Relaxed surfaces of ZnSiN2 (Pna21)

Miller indices refer to the conventional cell with roughly a = 5.2 Å, b = 6.2 Å, c = 5.0 Å. A slab's termination, or an adsorbate's site, needn't be the most stable one. Unless it was free, the lattice is the bulk crystal's, which may come from another functional.

A (110) slab (24 N, 12 Si and 12 Zn atoms), relaxed in r2SCAN+rVV10 with the first 16 atoms held:
48
Lattice="5.0139 0 0 0 8.1391 0 0 0 25.3032" pbc="T T F"
Zn 5.009 0.645 10.976
N 2.026 0.596 11.18
Si 2.506 7.062 11.353
N 4.242 6.995 11.526
Si 5.013 3.481 11.937
N 1.735 3.3 11.973
N 4.242 1.977 12.32
Si 2.506 1.795 12.356
N 1.735 6.421 12.767
Si 5.013 6.354 12.94
N 4.533 4.681 13.113
Zn 2.502 4.631 13.317
Zn 5.009 1.121 13.985
N 2.026 1.331 13.972
N 4.533 7.3 14.327
Zn 2.502 7.51 14.314
Zn 0.072 5.356 7.178
N 1.99 5.398 7.15
N 4.218 3.652 7.504
Si 2.596 3.932 7.652
N 1.712 8.114 7.977
Si 0.057 0.117 8.05
N 4.217 6.782 8.208
Si 2.473 6.635 8.282
N 1.707 3.018 8.719
Si 4.99 2.987 8.906
N 4.494 1.339 9.095
Zn 2.485 1.25 9.307
N 2.046 6.124 9.921
Zn 0.01 5.911 10.035
N 4.54 3.946 10.285
Zn 2.519 4.197 10.418
Zn 0 4.016 15.055
N 2.035 3.985 15.137
Si 2.512 2.316 15.364
N 4.249 2.219 15.484
N 1.73 6.68 15.968
Si 5.004 6.864 16.006
N 4.233 5.355 16.342
Si 2.491 5.167 16.421
N 1.727 1.672 16.778
Si 4.99 1.588 16.997
Zn 2.589 8.072 17.096
N 4.512 8.077 17.086
Zn 0.107 4.351 17.925
N 1.973 4.69 17.952
Zn 2.644 2.928 18.223
N 4.496 2.566 18.294

A (210) slab (40 N, 20 Si and 20 Zn atoms), relaxed in r2SCAN+rVV10 with the first 27 atoms held:
80
Lattice="5.0139 0 0 0 13.5309 0 0 0 25.4864" pbc="T T F"
Si 5.013 3.462 10.685
Si 2.506 7.055 11.188
N 4.242 7.239 11.207
N 1.735 8.605 11.268
Si 5.013 8.789 11.287
Si 2.506 12.382 11.79
Zn 5.009 0.608 11.939
N 4.242 12.267 11.934
N 2.026 0.5 12.12
N 4.533 3.955 12.291
Zn 2.502 4.159 12.34
Zn 5.009 5.928 12.544
N 2.026 6.133 12.594
N 4.533 9.587 12.765
Zn 2.502 9.479 12.945
N 1.735 11.351 12.95
Si 5.013 11.236 13.095
Si 2.506 1.298 13.597
N 4.242 1.482 13.617
N 1.735 2.848 13.677
Si 5.013 3.032 13.697
Si 2.506 6.625 14.199
N 4.242 6.51 14.344
Zn 5.009 8.382 14.349
N 2.026 8.274 14.529
N 4.533 11.729 14.7
Zn 2.502 11.933 14.75
N 4.208 10.236 7.14
Si 2.585 10.44 7.337
Zn 0.042 11.972 7.324
N 1.97 11.99 7.343
N 4.479 1.991 7.498
Zn 2.619 2.344 7.621
Zn 0.149 3.758 7.772
N 2 4.172 7.793
N 4.478 7.498 7.989
N 1.697 9.223 8.069
Zn 2.597 7.402 8.202
Si 4.955 9.075 8.22
N 1.718 0.866 8.833
Si 4.988 1.073 8.814
Si 2.49 12.871 8.751
N 4.229 13.014 8.787
Si 2.494 4.605 9.348
Zn 0.006 6.325 9.414
N 4.231 4.485 9.549
N 2.007 6.247 9.746
N 4.554 9.729 9.882
Zn 2.517 9.906 9.967
Zn 5.009 11.686 10.115
N 2.031 11.906 10.188
N 4.544 1.792 10.405
Zn 2.507 1.737 10.48
N 1.738 3.589 10.602
Zn 0.019 0.15 14.823
N 2.037 0.397 15.052
Zn 2.521 3.78 15.233
N 4.542 3.826 15.214
N 1.745 5.597 15.401
Si 0.014 5.496 15.475
N 4.219 9.24 16.049
Si 2.475 9.014 16.069
N 1.721 10.614 16.102
Si 4.999 10.762 16.106
Si 2.499 0.878 16.658
N 4.23 0.811 16.831
Zn 0.013 2.621 16.765
N 2.012 2.524 16.981
N 4.523 6.01 17.12
Zn 0.131 7.968 17.24
Zn 2.516 6.347 17.261
N 2.005 8.168 17.456
Zn 2.563 11.576 17.577
N 4.492 11.595 17.567
Si 0.104 13.127 17.556
N 1.725 13.356 17.789
Si 2.615 3.586 18.129
Si 0.069 4.965 18.338
N 4.233 3.523 18.475
N 1.721 4.906 18.559

A (320) slab (56 N, 28 Si and 28 Zn atoms), relaxed in r2SCAN+rVV10 with the first 48 atoms held:
112
Lattice="5.0139 0 0 0 21.4409 0 0 0 26.1357" pbc="T T F"
N 4.533 8.37 11.344
N 1.735 10.144 11.329
N 4.533 2.72 11.505
Zn 2.502 2.929 11.532
Zn 5.009 4.71 11.535
Zn 2.502 8.283 11.535
Si 5.013 10.046 11.486
N 1.735 15.222 11.487
Si 5.013 15.407 11.486
Zn 5.009 20.797 11.532
N 2.026 4.919 11.562
Si 2.506 13.673 11.582
N 4.242 13.858 11.58
Si 2.506 19.034 11.581
N 4.242 18.936 11.738
N 2.026 20.71 11.724
N 4.533 16.366 12.864
N 1.735 18.14 12.85
N 1.735 1.777 13.008
Si 5.013 1.962 13.006
N 4.533 10.716 13.026
Si 5.013 18.042 13.007
Si 2.506 0.227 13.102
N 4.242 0.413 13.101
Si 2.506 5.589 13.102
Zn 5.009 7.351 13.053
Zn 2.502 10.925 13.053
Zn 5.009 12.706 13.056
N 2.026 12.914 13.083
Zn 2.502 16.279 13.056
N 2.026 7.264 13.244
N 4.242 5.491 13.259
N 4.533 2.921 14.385
N 1.735 4.695 14.371
Si 5.013 4.597 14.528
N 1.735 9.773 14.528
Si 5.013 9.958 14.527
N 4.533 18.712 14.547
Zn 2.502 2.834 14.577
Si 2.506 8.223 14.623
N 4.242 8.408 14.622
Si 2.506 13.584 14.623
Zn 5.009 15.347 14.574
Zn 2.502 18.92 14.573
Zn 5.009 20.702 14.577
N 2.026 20.91 14.603
N 4.242 13.486 14.779
N 2.026 15.26 14.765
N 4.213 16.356 7.166
Zn 0.071 18.06 7.187
N 1.985 18.141 7.163
Si 2.596 16.598 7.356
N 1.699 15.476 8.198
N 4.511 13.731 8.303
Si 4.965 15.331 8.384
N 4.205 19.349 8.401
Si 2.467 19.159 8.479
N 1.706 20.68 8.453
Si 2.523 3.113 8.626
Zn 0.079 4.656 8.638
Zn 2.644 13.765 8.555
N 4.2 2.963 8.713
N 1.986 4.731 8.675
Si 0.094 20.715 8.742
N 4.472 0.397 9.8
N 1.704 2.123 9.782
Si 4.988 2.074 9.945
N 4.213 5.897 9.938
Zn 4.999 12.777 9.905
N 4.559 16.161 9.939
Zn 2.469 0.297 10.01
Si 2.467 5.691 10.016
N 1.736 7.241 9.971
N 2.055 18.368 10.002
Zn 2.537 16.369 10.097
Zn 0.025 18.081 10.099
N 4.256 10.924 10.211
N 2.005 12.71 10.161
Si 0.125 7.255 10.267
Si 2.646 11.173 10.393
N 4.523 10.916 15.841
Zn 2.606 10.936 15.921
N 1.727 12.675 15.884
Zn 0.154 7.261 15.971
N 1.734 17.771 16.034
Zn 0.017 1.832 16.132
N 4.515 5.293 16.063
N 2.031 7.471 16.06
Si 4.997 12.561 16.116
N 4.24 16.395 16.141
Si 5.006 17.943 16.109
Si 2.51 0.163 16.165
Si 2.498 16.201 16.22
N 4.248 0.037 16.266
N 2.048 1.853 16.27
Zn 2.509 5.633 16.26
Si 0.118 4.286 17.294
Zn 2.589 18.929 17.409
N 4.513 18.931 17.396
N 1.727 20.698 17.424
N 1.738 4.344 17.53
Zn 0.117 15.092 17.505
N 4.517 13.253 17.582
Zn 2.677 13.679 17.571
N 1.98 15.446 17.633
Si 4.993 20.563 17.639
N 4.225 2.974 17.745
Si 2.474 2.787 17.779
Zn 2.659 0.223 19.078
Zn 0.157 1.601 19.12
N 4.5 21.258 19.102
N 1.993 2.01 19.178

A (110) slab (48 N, 24 Si and 24 Zn atoms), relaxed in r2SCAN+rVV10:
96
Lattice="5.0139 0 0 0 16.2781 0 0 0 26.3134" pbc="T T F"
N 1.984 14.251 6.92
Zn 0.164 13.78 7.023
N 4.47 12.024 7.293
Zn 2.634 12.49 7.323
Zn 0.093 0.476 8.169
N 1.999 0.57 8.178
N 1.973 8.743 8.195
Zn 0.043 8.779 8.158
Si 2.459 15.166 8.25
N 4.226 7.005 8.534
N 4.202 15.094 8.509
Si 2.602 7.291 8.666
Si 4.972 11.64 8.844
N 1.725 3.289 9.007
N 1.698 11.452 8.953
N 4.215 1.963 9.239
Si 2.468 1.747 9.278
Si 0.115 3.351 9.297
Si 2.479 9.999 9.317
N 4.217 10.103 9.32
N 1.723 6.365 9.754
N 1.708 14.565 9.773
Si 5.003 6.344 9.921
Si 4.99 14.451 9.921
N 4.512 4.681 10.131
N 4.51 12.787 10.135
Zn 2.507 4.588 10.28
Zn 2.475 12.784 10.278
Zn 0.015 1.035 11.032
N 2.036 1.339 10.956
Zn 5.004 9.322 10.996
N 2.022 9.476 10.971
N 4.543 7.287 11.321
N 4.507 15.42 11.325
Zn 2.48 15.609 11.279
Zn 2.514 7.566 11.376
Zn 4.997 12.162 11.972
Zn 0.016 3.984 12.07
N 2.036 3.955 12.188
N 2.012 12.088 12.198
Si 2.506 2.258 12.346
Si 2.502 10.44 12.36
N 4.248 2.21 12.522
N 4.235 10.342 12.551
Si 0.006 6.843 12.945
Si 4.995 14.964 12.947
N 1.742 6.646 12.974
N 1.716 14.797 12.981
N 4.249 5.338 13.339
N 4.223 13.466 13.333
Si 2.513 5.141 13.369
Si 2.488 13.299 13.366
N 1.728 1.642 13.763
N 1.741 9.775 13.791
Si 5.009 1.545 13.954
Si 5.013 9.726 13.967
N 4.543 8.029 14.125
N 4.519 16.174 14.115
Zn 2.523 8 14.244
Zn 2.49 16.1 14.342
Zn 0.007 4.418 14.937
N 2.036 4.698 14.992
Zn 4.987 12.653 15.035
N 2 12.842 14.988
N 4.529 2.509 15.342
Zn 2.497 2.663 15.318
Zn 2.522 10.949 15.282
N 4.543 10.645 15.357
Zn 0.001 7.396 16.033
Zn 4.982 15.478 16.035
N 2.005 7.303 16.183
N 2.003 15.475 16.178
Si 2.496 5.64 16.392
Si 2.483 13.811 16.393
N 4.215 13.698 16.54
N 4.23 5.62 16.559
N 1.71 1.881 16.993
Si 4.986 1.985 16.996
Si 2.622 8.634 17.016
Si 4.975 10.237 17.035
N 1.708 10.021 17.075
N 4.232 8.696 17.306
N 4.205 0.532 17.36
Si 2.465 0.345 17.469
Si 0.096 4.693 17.647
N 1.719 4.98 17.779
N 1.695 13.169 17.804
N 4.48 3.242 18.118
N 4.506 11.414 18.136
Zn 2.6 11.509 18.144
Si 4.966 13.097 18.063
Zn 2.55 3.206 18.155
Zn 0.127 15.772 18.99
N 1.963 16.239 19.021
Zn 2.671 14.482 19.29
N 4.491 14.011 19.393

A (210) slab (80 N, 40 Si and 40 Zn atoms), relaxed in r2SCAN+rVV10:
160
Lattice="5.0139 0 0 0 27.0617 0 0 0 26.0884" pbc="T T F"
N 4.233 24.507 6.901
N 1.726 25.875 6.967
Si 2.615 24.506 7.246
Si 0.11 25.835 7.327
N 4.238 2.554 7.686
N 4.188 15.931 7.726
Si 2.618 2.79 7.918
N 1.982 4.311 7.926
Zn 0.053 4.364 7.899
Si 2.566 16.135 7.937
Zn 0.032 17.645 7.934
N 1.96 17.695 7.93
N 4.51 21.202 8.01
N 4.489 7.749 8.082
Zn 2.648 8.18 8.23
Zn 2.635 21.342 8.226
Zn 0.011 23.006 8.199
N 2.019 23.366 8.314
Zn 0.141 9.535 8.403
N 1.988 9.974 8.422
N 4.529 26.901 8.47
N 1.732 1.553 8.626
N 4.458 13.202 8.596
N 1.673 14.931 8.672
Zn 2.526 26.82 8.72
Si 0 1.499 8.804
Zn 2.576 13.105 8.82
Si 4.932 14.776 8.824
Si 2.48 18.551 9.349
Si 2.492 5.176 9.373
N 4.23 5.275 9.402
Si 4.985 6.89 9.428
N 4.215 18.731 9.362
N 1.708 20.101 9.414
Si 4.977 20.305 9.375
N 1.712 6.671 9.475
Si 2.471 10.37 9.987
N 4.248 23.762 10.045
Si 2.518 23.86 9.977
Zn 4.999 12.077 10.059
N 4.205 10.241 10.203
N 2.04 25.543 10.221
Zn 0.022 25.572 10.216
N 4.553 1.964 10.418
N 1.982 12.001 10.399
N 4.529 15.455 10.471
Zn 2.533 2.223 10.631
Zn 2.494 15.624 10.588
Zn 4.988 17.407 10.75
Zn 5.012 3.996 10.751
N 2.033 4.168 10.782
N 2.015 17.633 10.778
N 4.525 21.065 10.923
N 4.525 7.565 11.026
Zn 2.494 7.52 11.143
Zn 2.494 20.944 11.135
N 1.722 22.843 11.081
N 1.713 9.351 11.244
Si 4.999 22.702 11.239
Si 4.991 9.231 11.336
Si 2.509 26.342 11.744
N 4.239 26.545 11.728
N 1.741 0.837 11.786
Si 0.006 1.024 11.841
Si 2.491 12.805 11.833
N 4.214 12.994 11.883
N 1.712 14.359 11.906
Si 4.986 14.535 11.89
Si 2.511 4.635 12.407
Si 2.493 18.132 12.387
Zn 0.002 6.394 12.535
N 4.228 18.02 12.532
Zn 4.997 19.89 12.52
N 4.247 4.506 12.553
N 2.01 19.777 12.709
N 2.029 6.263 12.78
N 4.515 23.234 12.817
Zn 2.494 23.432 12.939
N 4.516 9.71 12.979
Zn 2.493 9.945 12.958
Zn 5.001 11.7 13.149
Zn 5 25.186 13.131
N 2.009 25.421 13.109
N 4.535 1.806 13.308
N 2.008 11.897 13.271
N 4.517 15.355 13.38
N 1.74 3.564 13.536
Zn 2.509 1.676 13.553
Zn 2.49 15.242 13.569
N 1.721 17.111 13.556
Si 0.004 3.435 13.681
Si 5 17 13.702
Si 2.513 7.045 14.248
Si 2.479 20.597 14.199
N 4.219 20.772 14.182
N 1.707 22.137 14.205
N 4.248 7.233 14.303
Si 0.002 8.789 14.345
Si 4.998 22.326 14.256
N 1.732 8.586 14.361
Si 2.492 12.429 14.849
N 4.22 25.78 14.845
Si 2.484 25.901 14.752
Zn 5.001 0.55 14.946
N 4.229 12.288 15.007
Zn 5.001 14.188 14.953
N 2.018 0.505 15.062
N 2.018 14.067 15.166
N 4.54 3.902 15.307
Zn 2.505 4.073 15.337
N 4.522 17.498 15.311
Zn 2.481 17.725 15.339
Zn 0.026 5.846 15.458
Zn 5.001 19.508 15.501
N 2.022 19.676 15.617
N 2.046 6.106 15.671
N 4.489 23.131 15.689
Zn 2.529 9.559 15.873
N 4.547 9.589 15.868
N 1.698 24.89 15.885
N 1.741 11.369 16.043
Zn 2.492 23.054 16.029
Si 0.011 11.272 16.112
Si 4.978 24.761 16.101
N 4.218 1.399 16.613
Si 2.478 1.18 16.66
N 1.723 2.795 16.686
Si 4.999 2.894 16.715
Si 2.47 14.827 16.713
N 4.215 15.03 16.674
N 1.708 16.4 16.726
Si 4.987 16.581 16.739
Si 2.507 6.57 17.285
Si 2.425 20.356 17.265
Zn 0.069 22.027 17.268
Zn 0.019 8.312 17.368
N 4.18 20.2 17.417
N 4.239 6.517 17.463
N 1.951 21.93 17.492
N 2.022 8.231 17.619
N 4.495 25.157 17.666
Zn 2.648 25.597 17.685
N 4.525 11.765 17.775
Zn 2.518 12.125 17.889
Zn 0.128 13.79 17.863
Zn 0.141 26.951 17.858
N 1.982 0.321 18.007
N 2.003 13.93 18.078
Zn 2.56 3.706 18.19
N 4.489 3.758 18.163
Si 0.111 5.279 18.171
N 4.467 17.437 18.158
Zn 2.539 17.487 18.154
Si 0.06 18.997 18.152
N 1.731 5.516 18.403
N 1.681 19.201 18.362
Si 2.617 9.296 18.761
Si 0.108 10.625 18.842
N 4.233 9.256 19.122
N 1.726 10.624 19.187
